Relaxed structures: Pnma SrCO3(001) on R-3m Ba3V2O8(0001)

2 cells of SrCO3(001) on 2 of Ba3V2O8(0001), with [100] along [1-210]; the film is strained by −2.5% and −2.8% in the plane and +2.5% along its normal. The learned potential PET-MAD placed the film on the substrate, for up to three pairs of terminations. DFT then relaxed up to 6 Å on each side of the interface, with the rest of the substrate held and the rest of the film rigid, and the same atoms of each slab alone.

The interface (18 Ba, 20 C, 108 O, 20 Sr and 12 V atoms), relaxed in r2SCAN+rVV10:
178
Lattice="5.7508 0 0 0 9.9606 0 0 0 56" pbc="T T F"
Ba 2.881 4.979 7.333
Ba 0.006 9.959 7.333
O 2.853 0.064 7.782
O 4.268 2.442 7.792
O 1.503 2.477 7.795
O 5.729 5.044 7.782
O 1.392 7.423 7.792
O 4.378 7.457 7.795
V 2.876 1.658 8.383
V 0.001 6.638 8.383
O 2.874 4.974 9.799
O 5.75 9.954 9.799
Ba 0.001 3.327 9.873
Ba 2.877 8.307 9.873
O 2.877 1.642 10.095
O 0.001 6.622 10.095
V 0 0 11.51
V 2.875 4.98 11.51
O 0 1.615 12.077
O 1.476 4.173 12.077
O 4.274 4.173 12.077
O 2.875 6.596 12.077
O 1.399 9.153 12.077
O 4.352 9.153 12.077
Ba 2.875 1.66 12.651
Ba 0 6.64 12.651
Ba 0 3.32 14.282
Ba 2.875 8.3 14.282
O 1.399 0.808 14.857
O 4.352 0.808 14.857
O 2.875 3.365 14.857
O 1.476 5.788 14.857
O 4.274 5.788 14.857
O 0 8.345 14.857
V 0 0 15.44
V 2.875 4.98 15.44
O 0 3.32 16.885
O 2.875 8.3 16.885
Ba 2.875 1.66 17.014
Ba 0 6.64 17.014
O 0 0 17.144
O 2.875 4.98 17.144
V 0 3.32 18.589
V 2.875 8.3 18.589
O 1.399 2.512 19.172
O 4.352 2.512 19.172
O 0 4.936 19.172
O 1.476 7.493 19.172
O 4.274 7.493 19.172
O 2.875 9.916 19.172
Ba 0 0 19.746
Ba 2.875 4.98 19.746
Ba 2.875 1.66 21.378
Ba 0 6.64 21.378
O 0 1.705 21.952
O 1.399 4.128 21.952
O 4.352 4.128 21.952
O 2.875 6.685 21.952
O 1.476 9.108 21.952
O 4.274 9.108 21.952
V 5.748 3.32 22.537
V 2.877 8.299 22.519
O 2.634 1.528 23.964
O 0.179 6.299 23.979
Ba 0.059 0.144 24.124
Ba 2.864 5.064 24.122
O 5.701 3.209 24.235
O 2.889 8.233 24.215
V 2.768 1.71 25.651
V 0.105 6.585 25.658
O 0.065 8.241 25.977
O 2.874 3.325 26.153
O 4.16 0.923 26.261
O 4.406 5.918 26.305
O 1.455 5.859 26.438
O 1.44 0.985 26.465
Ba 3.273 8.349 26.715
Ba 5.491 3.302 26.876
Sr 2.434 5.642 28.676
O 1.572 8.257 28.76
Sr 2.291 0.85 28.852
O 1.529 3.27 28.874
O 4.381 2.143 29.416
O 4.449 4.372 29.419
O 4.258 7.145 29.412
O 4.218 9.377 29.45
C 1.441 8.223 30.029
C 4.374 3.256 30.054
C 4.264 8.249 30.055
C 1.455 3.285 30.16
O 1.437 7.102 30.655
O 1.381 9.326 30.704
O 1.422 2.172 30.802
O 1.487 4.398 30.786
O 4.339 3.259 31.346
O 4.342 8.232 31.355
Sr 5.193 0.75 31.538
Sr 5.215 5.778 31.518
Sr 2.311 8.235 32.92
O 3.171 0.747 33.035
Sr 2.335 3.264 32.978
O 3.179 5.728 33.036
O 0.504 1.847 33.815
O 0.156 4.639 33.792
O 0.504 6.827 33.815
O 0.156 9.62 33.792
C 3.214 0.749 34.323
C 3.214 5.73 34.323
C 0.338 0.749 34.454
C 0.338 5.729 34.454
O 3.378 1.847 34.964
O 3.036 4.639 34.984
O 3.378 6.827 34.964
O 3.036 9.619 34.984
O 0.293 0.745 35.748
O 0.293 5.725 35.748
Sr 5.174 3.258 35.848
Sr 5.174 8.238 35.848
Sr 2.342 0.745 37.239
Sr 2.342 5.726 37.239
O 1.472 3.261 37.34
O 1.472 8.241 37.34
O 4.132 2.16 38.126
O 4.488 4.346 38.101
O 4.132 7.14 38.126
O 4.488 9.326 38.101
C 1.426 3.256 38.634
C 1.426 8.237 38.634
C 4.3 3.258 38.764
C 4.3 8.238 38.764
O 1.263 2.158 39.272
O 1.608 4.346 39.297
O 1.263 7.138 39.272
O 1.608 9.326 39.297
O 4.348 3.261 40.058
O 4.348 8.242 40.058
Sr 5.217 0.748 40.159
Sr 5.217 5.729 40.159
Sr 2.299 3.262 41.55
Sr 2.299 8.242 41.55
O 3.167 0.746 41.649
O 3.167 5.726 41.649
O 0.504 1.847 42.436
O 0.156 4.639 42.413
O 0.504 6.827 42.436
O 0.156 9.62 42.413
C 3.214 0.749 42.944
C 3.214 5.73 42.944
C 0.338 0.749 43.075
C 0.338 5.729 43.075
O 3.378 1.847 43.584
O 3.036 4.639 43.605
O 3.378 6.827 43.584
O 3.036 9.619 43.605
O 0.288 0.746 44.362
O 0.288 5.726 44.362
Sr 5.189 3.264 44.465
Sr 5.189 8.245 44.465
Sr 2.345 0.772 45.85
Sr 2.345 5.752 45.85
O 1.486 3.252 45.985
O 1.486 8.232 45.985
O 4.302 2.153 46.738
O 4.304 4.365 46.733
O 4.302 7.133 46.738
O 4.304 9.345 46.733
C 1.446 3.259 47.287
C 1.446 8.239 47.287
C 4.335 3.26 47.4
C 4.335 8.24 47.4
O 1.446 2.143 47.909
O 1.445 4.384 47.895
O 1.446 7.124 47.909
O 1.445 9.364 47.895
Sr 5.292 0.771 48.522
Sr 5.292 5.752 48.522
O 4.479 3.263 48.668
O 4.479 8.243 48.668

The strained slab of Pnma SrCO3(001) alone (20 C, 60 O and 20 Sr atoms), relaxed in r2SCAN+rVV10:
100
Lattice="5.7508 0 0 0 9.9606 0 0 0 33.6" pbc="T T F"
O 1.593 3.277 6.839
O 1.593 8.257 6.839
Sr 2.413 0.783 6.97
Sr 2.414 5.763 6.97
O 4.318 2.154 7.599
O 4.318 4.397 7.611
O 4.318 7.134 7.598
O 4.318 9.377 7.611
C 1.461 3.274 8.11
C 1.461 8.254 8.11
C 4.324 3.271 8.219
C 4.324 8.252 8.219
O 1.434 2.163 8.77
O 1.435 4.381 8.776
O 1.434 7.144 8.77
O 1.435 9.362 8.777
O 4.367 3.265 9.522
O 4.368 8.246 9.522
Sr 5.223 0.785 9.647
Sr 5.224 5.765 9.647
Sr 2.317 3.272 11.03
Sr 2.317 8.253 11.03
O 3.167 0.758 11.136
O 3.167 5.738 11.136
O 0.507 1.856 11.916
O 0.159 4.649 11.893
O 0.507 6.837 11.916
O 0.159 9.629 11.893
C 3.217 0.759 12.424
C 3.217 5.739 12.424
C 0.341 0.758 12.555
C 0.341 5.739 12.555
O 3.38 1.856 13.064
O 3.039 4.648 13.085
O 3.38 6.836 13.064
O 3.039 9.628 13.085
O 0.296 0.754 13.849
O 0.296 5.735 13.849
Sr 5.177 3.267 13.949
Sr 5.177 8.247 13.949
Sr 2.345 0.755 15.34
Sr 2.345 5.735 15.34
O 1.475 3.27 15.44
O 1.475 8.251 15.44
O 4.135 2.169 16.226
O 4.49 4.355 16.202
O 4.135 7.15 16.226
O 4.49 9.336 16.202
C 1.429 3.266 16.735
C 1.429 8.246 16.735
C 4.303 3.267 16.865
C 4.303 8.247 16.865
O 1.266 2.167 17.372
O 1.611 4.355 17.398
O 1.266 7.147 17.372
O 1.611 9.335 17.398
O 4.351 3.271 18.159
O 4.351 8.251 18.159
Sr 5.22 0.758 18.26
Sr 5.22 5.738 18.26
Sr 2.301 3.271 19.65
Sr 2.301 8.251 19.65
O 3.17 0.755 19.75
O 3.17 5.736 19.75
O 0.507 1.856 20.537
O 0.159 4.649 20.514
O 0.507 6.837 20.537
O 0.159 9.629 20.514
C 3.217 0.759 21.044
C 3.217 5.739 21.044
C 0.341 0.758 21.176
C 0.341 5.739 21.176
O 3.38 1.856 21.685
O 3.039 4.648 21.706
O 3.38 6.836 21.685
O 3.039 9.628 21.706
O 0.291 0.755 22.462
O 0.291 5.736 22.462
Sr 5.191 3.274 22.565
Sr 5.191 8.254 22.565
Sr 2.348 0.781 23.951
Sr 2.348 5.761 23.951
O 1.489 3.261 24.086
O 1.489 8.242 24.086
O 4.305 2.162 24.839
O 4.307 4.374 24.833
O 4.305 7.143 24.839
O 4.307 9.354 24.833
C 1.449 3.268 25.388
C 1.449 8.249 25.388
C 4.337 3.269 25.5
C 4.337 8.25 25.5
O 1.449 2.153 26.01
O 1.447 4.393 25.996
O 1.449 7.133 26.01
O 1.447 9.373 25.996
Sr 5.295 0.781 26.623
Sr 5.295 5.761 26.623
O 4.482 3.272 26.769
O 4.482 8.252 26.769
